Relaxed surfaces of InAsF6 (R-3)

Miller indices refer to the conventional cell with roughly a = 7.6 Å, c = 7.9 Å. A slab's termination, or an adsorbate's site, needn't be the most stable one. Unless it was free, the lattice is the bulk crystal's, which may come from another functional.

A (10-11) slab (3 As, 18 F and 3 In atoms), relaxed in r2SCAN+rVV10 with the first 8 atoms held:
24
Lattice="4.9055 0 0 -0.5697 4.8723 0 0 0 27.8468" pbc="T T F"
In 3.766 4.232 12
F 1.976 0.734 12.984
F -0.076 1.98 13.492
F 2.127 2.97 14.037
As 1.313 1.476 14.415
F -0.07 4.854 14.794
F 2.703 0.972 15.338
F 0.651 2.217 15.847
In 4.094 4.572 7.14
F 2.783 1.331 7.75
F 0.716 2.7 7.927
F 2.858 3.531 8.969
As 1.872 2.032 9.144
F 0.871 0.542 9.182
F 3.038 1.357 10.239
F 0.963 2.744 10.439
In 3.005 3.349 17.342
F 0.815 4.807 17.706
F 4.243 1.159 18.158
F 1.515 2.146 18.796
As 0.695 0.631 19.193
F 4.155 3.987 19.396
F 2.045 0.054 20.05
F -0.04 1.327 20.545
